Relaxed structures from a DFT study of a free-standing (010) film of 6 cation layers cut from polar orthorhombic (Pca21) HfO2; polar axis c, with 2 HCl taken up on each face per 26 Å² cell

They can include metastable forms, forms that only their symmetry keeps from distorting, and reference structures, such as a clean host or a free molecule. Many lattices were held, and may come from another functional. Learned potentials proposed many of the starting structures, and made any amorphous part.

A film (4 Cl, 4 H, 12 Hf and 24 O atoms), relaxed in r2SCAN+rVV10:
44
Lattice="5.0381 0 0 0 5.2247 0 0 0 30.9" pbc="T T F"
Cl 4.094 2.937 7.02
Cl 1.574 4.894 7.019
H 3.976 0.29 7.654
H 1.458 2.316 7.654
O 4.164 0.512 8.578
O 1.645 2.094 8.578
Hf 1.133 0.168 9.316
Hf 3.652 2.437 9.317
O 4.965 3.824 10.227
O 2.446 4.006 10.227
O 2.432 1.272 10.689
O 4.952 1.333 10.689
Hf 1.2 2.783 11.604
Hf 3.719 5.048 11.604
O 3.07 3.274 12.556
O 0.551 4.557 12.556
O 3.072 0.664 13.336
O 0.553 1.943 13.336
Hf 1.21 0.173 14.29
Hf 3.729 2.434 14.29
O 4.984 3.851 15.235
O 2.465 3.981 15.235
O 4.984 1.239 15.665
O 2.465 1.368 15.665
Hf 1.21 2.785 16.61
Hf 3.729 5.047 16.61
O 3.072 3.276 17.564
O 0.553 4.556 17.564
O 3.07 0.662 18.344
O 0.55 1.945 18.344
Hf 1.199 0.172 19.296
Hf 3.718 2.436 19.296
O 2.432 3.886 20.211
O 4.951 3.947 20.211
O 4.964 1.213 20.673
O 2.445 1.395 20.673
Hf 1.133 2.782 21.584
Hf 3.652 5.051 21.583
O 4.163 3.126 22.322
O 1.644 4.707 22.322
H 3.976 2.903 23.246
H 1.457 4.93 23.246
Cl 4.094 0.326 23.88
Cl 1.575 2.283 23.881

A film (4 Cl, 4 H, 12 Hf and 24 O atoms), relaxed in r2SCAN+rVV10:
44
Lattice="5.0381 0 0 0 5.2247 0 0 0 30.9" pbc="T T F"
Cl 4.115 2.945 7.013
Cl 1.596 4.903 7.013
H 3.995 0.299 7.646
H 1.476 2.326 7.646
O 4.183 0.521 8.57
O 1.664 2.103 8.57
Hf 1.152 0.178 9.309
Hf 3.671 2.446 9.309
O 4.985 3.834 10.219
O 2.466 4.016 10.219
O 2.451 1.281 10.681
O 4.971 1.343 10.682
Hf 1.22 2.793 11.596
Hf 3.739 5.057 11.596
O 3.091 3.283 12.548
O 0.572 4.566 12.548
O 3.095 0.673 13.326
O 0.576 1.951 13.326
Hf 1.235 0.181 14.281
Hf 3.754 2.443 14.281
O 5.012 3.858 15.227
O 2.493 3.992 15.227
O 5.011 1.245 15.654
O 2.492 1.38 15.655
Hf 1.235 2.793 16.601
Hf 3.754 5.056 16.601
O 3.091 3.292 17.563
O 0.572 4.558 17.563
O 3.083 0.678 18.326
O 0.564 1.946 18.326
Hf 1.222 0.18 19.292
Hf 3.741 2.445 19.292
O 2.47 3.947 20.219
O 4.99 3.903 20.22
O 2.476 1.326 20.667
O 4.995 1.299 20.667
Hf 1.245 2.785 21.592
Hf 3.764 5.066 21.592
O 3.259 3.143 22.343
O 0.74 4.707 22.343
H 3.434 2.939 23.273
H 0.915 4.911 23.273
Cl 3.326 0.344 23.887
Cl 0.807 2.282 23.887
